Relaxed point defects in AgGaAlCuS4 (P2221)

Each is one defect in a periodic cell, named by the atoms that it adds and removes. Nearby atoms may have rearranged, and its site needn't be the most stable one. Unless it was free, the lattice is the bulk crystal's, which may come from another functional.

P in place of one S atom (Ag8Al8Cu8Ga8PS31, charge +1), loosely relaxed in r2SCAN+rVV10:
64
Lattice="-10.9792 0 0 -5.4896 10.492 0 -5.4896 0 -10.9271" pbc="T T T"
S -15.144 5.222 -10.891
S -9.67 5.26 -10.913
S -17.811 7.578 -10.876
S -6.958 2.812 -10.817
S -12.324 2.876 -10.809
Ag -10.629 9.225 -10.123
Ga -13.597 1.447 -9.589
Ga -8.213 1.357 -9.575
Al -16.461 3.968 -9.538
Al -10.905 4.008 -9.498
Cu -13.707 6.482 -9.536
Cu -8.286 6.467 -9.451
Ag -16.395 9.169 -9.54
S -12.412 10.368 -8.399
S -15.007 2.741 -8.322
S -9.499 2.729 -8.27
S -12.488 0.032 -8.193
S -12.26 5.26 -8.173
S -17.77 5.208 -8.144
S -15.01 7.718 -8.056
S -9.603 7.851 -8.131
Ag -5.617 1.395 -6.937
Cu -13.734 4.022 -6.854
Ga -13.631 9.136 -6.897
Cu -8.205 3.973 -6.781
Al -16.481 6.52 -6.816
Al -10.974 6.561 -6.843
Ga -19.215 9.176 -6.845
Ag -10.931 1.357 -6.736
S -6.964 7.744 -5.587
S -3.974 0.095 -5.519
S -15.2 5.215 -5.475
S -9.678 5.276 -5.493
S -12.425 7.74 -5.539
S -12.447 2.789 -5.372
S -14.82 10.453 -5.445
S -6.96 2.686 -5.285
Ag -10.712 8.926 -4.268
Cu -13.734 6.424 -4.156
Ga -13.722 1.383 -4.103
Al -11.024 4.038 -4.149
Al -5.514 3.956 -4.102
Cu -8.273 6.528 -4.106
Ag -16.416 9.093 -4.122
Ga -8.355 1.414 -3.999
S -9.664 2.84 -2.825
S -4.068 2.758 -2.844
S -6.869 5.204 -2.773
S -7.038 10.464 -2.769
S -12.308 5.26 -2.739
S -15.093 7.555 -2.643
S -9.553 7.707 -2.542
S -7.602 0.095 -2.122
Ag -5.547 1.364 -1.454
Cu -13.748 4.025 -1.385
Cu -8.251 4.002 -1.356
Al -5.58 6.395 -1.372
Ga -8.221 9.13 -1.35
Ag -11.048 1.318 -1.27
Al -10.969 6.425 -1.341
Ga -13.975 8.572 -1.01
P -9.058 0.291 -0.474
S -3.951 0.039 -0.051
S -6.923 7.707 -0.1

P in place of one S atom (Ag8Al8Cu8Ga8PS31, atomic moments summing to 0.7 μB), relaxed in r2SCAN+rVV10:
64
Lattice="-10.9792 0 0 -5.4896 10.492 0 -5.4896 0 -10.9271" pbc="T T T"
S -9.678 5.246 -10.926
S -12.429 2.79 -10.808
S -6.947 2.792 -10.793
Ga -13.758 1.344 -9.593
Ga -8.25 1.363 -9.557
Al -10.98 3.98 -9.568
Cu -13.719 6.485 -9.566
Cu -8.218 6.472 -9.56
Ag -16.465 9.09 -9.564
Ag -10.986 9.12 -9.566
Al -16.454 3.987 -9.543
S -14.992 2.817 -8.301
S -9.535 2.784 -8.311
S -12.501 0.023 -8.194
S -17.77 5.248 -8.19
S -12.263 5.261 -8.201
S -12.56 10.485 -8.172
S -15.025 7.708 -8.069
S -9.524 7.737 -8.097
Ag -5.497 1.438 -6.886
Ag -10.963 1.412 -6.809
Cu -13.698 4.044 -6.826
Cu -8.228 4.02 -6.829
Al -16.475 6.507 -6.82
Al -10.966 6.516 -6.833
Ga -19.184 9.147 -6.843
Ga -13.747 9.116 -6.797
S -12.423 7.705 -5.579
S -6.942 7.721 -5.577
S -3.959 0.021 -5.505
S -15.176 5.245 -5.464
S -9.678 5.246 -5.462
S -14.941 10.487 -5.433
S -12.427 2.794 -5.343
S -6.949 2.774 -5.345
Ga -8.208 1.343 -4.079
Ga -13.743 1.375 -4.126
Al -10.967 3.978 -4.089
Al -5.494 3.984 -4.106
Cu -13.7 6.451 -4.108
Cu -8.225 6.473 -4.098
Ag -16.457 9.06 -4.05
Ag -10.94 9.086 -4.129
S -4.048 2.78 -2.855
S -1.57 0.002 -2.759
S -9.53 2.751 -2.824
S -12.265 5.238 -2.726
S -6.789 5.244 -2.735
S -12.507 10.453 -2.738
S -14.99 7.672 -2.625
S -9.528 7.709 -2.614
Ag -5.514 1.407 -1.375
Cu -13.72 4.015 -1.364
Cu -8.219 4.023 -1.369
Al -10.978 6.514 -1.36
Al -5.473 6.505 -1.383
Ga -8.239 9.128 -1.371
Ag -10.997 1.372 -1.348
Ga -13.76 9.141 -1.329
S -12.421 7.706 -0.115
S -6.937 7.707 -0.128
P -9.554 0 -0.001
S -3.952 0.006 -0.01
S -9.678 5.248 0.001
